Relaxed structures: P21/m Bi2In4S9(101) on C2/m As2Te3(100)

1 cell of Bi2In4S9(101) on 2 of As2Te3(100), with [010] along [010]; the film is strained by +2.5% and −1.6% in the plane and −0.4% along its normal. The learned potential PET-MAD placed the film on the substrate, for up to three pairs of terminations. DFT then relaxed up to 6 Å on each side of the interface, with the rest of the substrate held and the rest of the film rigid, and the same atoms of each slab alone.

The interface (32 As, 12 Bi, 24 In, 54 S and 48 Te atoms), relaxed in r2SCAN+rVV10:
170
Lattice="4.0217 0 0 0 20.045 0 0 0 69.12" pbc="T T F"
Te 2.009 5.13 6.541
Te 2.009 15.152 6.541
As 4.021 6.503 7.741
As 4.021 16.526 7.741
Te 4.013 1.828 7.955
Te 4.013 11.85 7.955
As 2.002 3.485 9.081
As 2.002 13.507 9.081
Te 2.004 8.779 9.389
Te 2.004 18.802 9.389
Te 4.019 5.363 10.105
Te 4.019 15.385 10.105
As 4.012 0.605 10.416
As 4.012 10.628 10.416
Te 2.004 2.265 11.536
Te 2.004 12.288 11.536
As 2.011 7.554 11.711
As 2.011 17.576 11.711
Te 0 8.959 12.919
Te 0 18.982 12.919
Te 0 4.615 13.91
Te 0 14.637 13.91
As 2.011 6.02 15.117
As 2.011 16.042 15.117
Te 2.011 1.298 15.293
Te 2.011 11.32 15.293
As 0 2.949 16.402
As 0 12.971 16.402
Te 0 8.182 16.672
Te 0 18.204 16.672
Te 2.011 4.8 17.46
Te 2.011 14.823 17.46
As 2.011 0.011 17.729
As 2.011 10.034 17.729
Te 0 1.662 18.838
Te 0 11.685 18.838
As 0 6.962 19.014
As 0 16.985 19.014
Te 2.011 8.367 20.221
Te 2.011 18.39 20.221
Te 2.011 4.023 21.213
Te 2.011 14.046 21.213
As 0 5.428 22.42
As 0 15.45 22.42
Te 0 0.706 22.596
Te 0 10.728 22.596
As 2.011 2.357 23.705
As 2.011 12.379 23.705
Te 2.011 7.59 23.975
Te 2.011 17.612 23.975
Te 0 4.208 24.762
Te 0 14.231 24.762
As 0 9.442 25.032
As 0 19.464 25.032
Te 2.011 1.07 26.141
Te 2.011 11.093 26.141
As 2.011 6.37 26.317
As 2.011 16.393 26.317
Te 0 7.775 27.524
Te 0 17.798 27.524
Te 0 3.431 28.516
Te 0 13.454 28.516
As 2.011 4.886 29.663
As 2.012 14.822 29.742
Te 2.015 0.121 29.945
Te 2.014 10.204 29.924
As 0.003 1.812 31.009
As 0.002 11.809 31.095
Te 0.005 7.054 31.191
Te 0.006 17.134 31.51
Te 2.015 3.661 31.976
Te 2.014 13.678 32.104
As 2.014 8.873 32.318
As 2.017 18.929 32.435
As 0.007 5.809 33.509
Te 0.004 10.496 33.483
Te 0.006 0.642 33.554
As 0.006 16.012 33.912
Te 2.019 7.131 34.752
Te 2.016 17.469 35.014
Bi 2.029 2.8 35.519
S 0.017 4.064 36.719
S 0.017 14.777 37.054
S 2.028 0.992 37.27
S 0.016 8.008 37.257
S 2.025 11.169 37.264
In 2.028 13.537 37.844
Bi 2.028 6.657 38.553
In 0.013 10.164 38.563
In 0.019 2.138 38.714
S 2.029 17.648 38.704
In 0.018 16.184 39.409
S 2.03 3.441 39.683
S 2.028 8.752 40.051
S 2.029 14.449 40.15
S 0.018 0.344 40.506
S 0.018 5.986 40.548
S 0.017 11.316 40.779
In 2.028 18.698 41.029
In 2.027 12.489 41.808
S 0.017 17.16 41.788
In 2.033 4.525 41.953
Bi 0.018 8.056 42.075
In 0.017 1.106 42.976
S 0.021 3.53 43.213
S 0.019 13.819 43.202
S 2.03 6.705 43.342
S 2.028 19.789 43.477
S 2.03 10.912 43.881
Bi 2.025 15.952 44.144
Bi 0.019 12.139 45.215
S 0.015 17.176 45.48
S 0.019 8.297 45.884
S 0.019 1.337 46.015
S 2.028 4.516 46.146
S 2.027 14.274 46.159
In 2.03 6.937 46.394
Bi 2.029 20.032 47.286
In 0.016 3.515 47.404
In 0.015 15.598 47.548
S 2.033 10.935 47.565
In 0.019 9.376 48.323
S 2.027 16.851 48.506
S 2.029 2.07 48.81
S 2.027 7.711 48.873
S 0.019 13.746 49.31
S 0.02 19.385 49.361
S 0.016 4.605 49.665
In 2.028 12.079 49.847
In 2.027 5.852 50.624
S 0.017 10.522 50.604
In 2.033 17.932 50.769
Bi 0.018 1.418 50.891
In 0.017 14.513 51.792
S 0.019 7.181 52.018
S 0.021 16.937 52.029
S 2.03 0.068 52.158
S 2.028 13.151 52.293
S 2.03 4.274 52.697
Bi 2.025 9.314 52.96
Bi 0.019 5.501 54.031
S 0.015 10.539 54.296
S 0.019 1.659 54.7
S 0.019 14.744 54.831
S 2.027 7.636 54.975
S 2.028 17.923 54.962
In 2.03 0.299 55.21
Bi 2.029 13.394 56.102
In 0.016 16.922 56.22
S 2.033 4.297 56.381
In 0.015 8.96 56.364
In 0.02 2.797 57.132
S 2.027 10.176 57.376
S 2.03 15.481 57.611
S 2.031 1.084 57.661
S 0.018 6.985 57.976
S 0.02 12.7 58.128
S 0.026 17.997 58.508
In 2.027 5.272 58.794
In 2.04 19.317 59.37
S 0.015 3.793 59.455
In 2.026 11.292 59.637
Bi 0.019 14.739 59.662
In 0.017 7.894 60.293
S 0.045 0.341 60.941
S 0.013 10.264 60.879
S 2.03 13.465 60.98
S 2.028 6.652 61.065
S 2.053 17.297 61.464
Bi 0.042 18.524 62.582

The strained slab of P21/m Bi2In4S9(101) alone (12 Bi, 24 In and 54 S atoms), relaxed in r2SCAN+rVV10:
90
Lattice="4.0217 0 0 0 20.045 0 0 0 40.32" pbc="T T F"
Bi 2.042 2.875 6.661
S 0.03 4.135 7.766
S 0.021 7.998 8.249
S 0.02 14.802 8.161
S 2.042 1.045 8.316
S 2.028 11.196 8.355
In 2.031 13.567 8.948
Bi 2.032 6.733 9.579
In 0.017 10.169 9.599
S 2.034 17.673 9.779
In 0.027 2.124 9.888
In 0.022 16.184 10.446
S 2.037 3.454 10.719
S 2.033 8.761 11.11
S 2.032 14.465 11.262
S 0.023 0.321 11.587
S 0.023 5.97 11.627
S 0.02 11.294 11.852
In 2.032 18.647 12.116
In 2.031 12.487 12.88
S 0.021 17.157 12.86
In 2.037 4.523 13.025
Bi 0.022 8.053 13.146
In 0.021 1.104 14.048
S 0.024 3.528 14.285
S 0.023 13.816 14.274
S 2.033 6.703 14.414
S 2.031 19.787 14.548
S 2.034 10.91 14.952
Bi 2.029 15.95 15.216
Bi 0.023 12.136 16.287
S 0.019 17.174 16.551
S 0.023 8.294 16.956
S 0.022 1.334 17.087
S 2.031 4.514 17.218
S 2.03 14.271 17.23
In 2.034 6.935 17.465
Bi 2.033 20.03 18.358
In 0.019 3.513 18.476
S 2.036 10.932 18.637
In 0.019 15.595 18.62
In 0.022 9.374 19.395
S 2.031 16.848 19.578
S 2.032 2.067 19.882
S 2.031 7.709 19.945
S 0.022 13.744 20.381
S 0.024 19.383 20.433
S 0.02 4.602 20.737
In 2.032 12.077 20.919
In 2.031 5.849 21.696
S 0.021 10.52 21.676
In 2.037 17.93 21.841
Bi 0.022 1.416 21.962
In 0.021 14.511 22.864
S 0.023 7.179 23.09
S 0.024 16.935 23.101
S 2.033 0.065 23.23
S 2.031 13.149 23.364
S 2.034 4.272 23.768
Bi 2.029 9.312 24.032
Bi 0.023 5.499 25.103
S 0.019 10.536 25.367
S 0.023 1.657 25.772
S 0.022 14.741 25.903
S 2.03 7.633 26.046
S 2.031 17.921 26.034
In 2.034 0.297 26.282
Bi 2.033 13.392 27.174
In 0.019 16.92 27.292
In 0.019 8.957 27.436
S 2.036 4.295 27.453
In 0.023 2.795 28.203
S 2.03 10.173 28.448
S 2.034 1.082 28.732
S 2.034 15.479 28.683
S 0.021 6.983 29.047
S 0.024 12.698 29.199
S 0.029 17.994 29.58
In 2.03 5.27 29.865
In 2.043 19.314 30.442
S 0.018 3.79 30.527
In 2.029 11.29 30.709
Bi 0.022 14.737 30.734
In 0.02 7.892 31.365
S 0.048 0.339 32.013
S 0.017 10.262 31.951
S 2.031 6.65 32.137
S 2.033 13.463 32.051
S 2.057 17.295 32.536
Bi 0.046 18.521 33.654
